Relaxed point defects in Ti5Ge3Ru8 (Pm-3m)

Each is one defect in a periodic cell, named by the atoms that it adds and removes. Nearby atoms may have rearranged, and its site needn't be the most stable one. Unless it was free, the lattice is the bulk crystal's, which may come from another functional.

One interstitial O atom (Ge12ORu32Ti20), relaxed in r2SCAN with the lattice free:
65
Lattice="-6.1447 -6.0904 -6.0904 -6.1447 -6.0334 6.0334 -6.1447 6.0334 -6.0333" pbc="T T T"
Ge -12.287 -3.056 -9.122
Ru -7.66 -1.577 -7.554
Ru -10.77 -1.517 -7.613
Ti -12.287 -6.087 -6.09
Ti -12.287 -3.06 -6.09
Ge -15.286 -3.028 -6.111
Ge -9.288 -3.028 -6.111
Ti -6.142 -0.077 -6.051
Ti -9.215 -0.03 -6.066
Ge -9.217 2.994 -6.061
Ti -6.142 -3.158 -6.014
Ti -6.142 2.989 -6.038
O -6.142 -4.814 -4.817
Ru -16.527 -4.56 -4.563
Ru -13.739 -4.575 -4.578
Ru -10.835 -4.575 -4.578
Ru -8.047 -4.56 -4.563
Ru -13.796 -1.512 -4.578
Ru -10.778 -1.512 -4.578
Ru -10.759 1.483 -4.559
Ru -7.671 1.477 -4.553
Ru -7.677 -1.562 -4.545
Ru -4.607 -1.562 -4.545
Ti -6.142 -6.011 -3.161
Ge -12.287 -9.119 -3.059
Ti -12.287 -6.087 -3.063
Ge -12.287 -3.049 -3.052
Ge -15.286 -6.108 -3.03
Ge -9.288 -6.108 -3.03
Ti -15.283 -3.045 -3.048
Ti -9.29 -3.045 -3.048
Ge -9.212 -0.025 -3.042
Ti -6.142 -0.001 -3.042
Ti -9.215 3.011 -3.025
Ge -6.142 -2.9 -2.902
Ru -7.66 -7.551 -1.58
Ru -7.677 -4.543 -1.564
Ru -4.607 -4.543 -1.564
Ru -10.77 -7.61 -1.52
Ru -13.796 -4.575 -1.515
Ru -10.778 -4.575 -1.515
Ru -13.807 -1.516 -1.519
Ru -10.767 -1.516 -1.519
Ru -7.684 -1.503 -1.506
Ru -4.6 -1.503 -1.506
Ru -10.721 1.507 -1.517
Ru -7.656 1.505 -1.526
Ru -4.628 1.505 -1.526
Ru -1.564 1.507 -1.517
Ti -6.142 -6.048 -0.08
Ti -12.287 -0.054 -0.057
Ti -9.215 -6.064 -0.033
Ge -9.212 -3.039 -0.028
Ti -6.142 -3.039 -0.004
Ti -9.174 -0.013 -0.015
Ti -3.111 -0.013 -0.015
Ru -10.759 -4.556 1.48
Ru -7.67 -4.55 1.474
Ru -10.721 -1.515 1.505
Ru -7.656 -1.523 1.502
Ru -4.628 -1.523 1.502
Ru -1.564 -1.515 1.505
Ge -9.217 -6.058 2.991
Ti -6.142 -6.035 2.986
Ti -9.215 -3.022 3.008
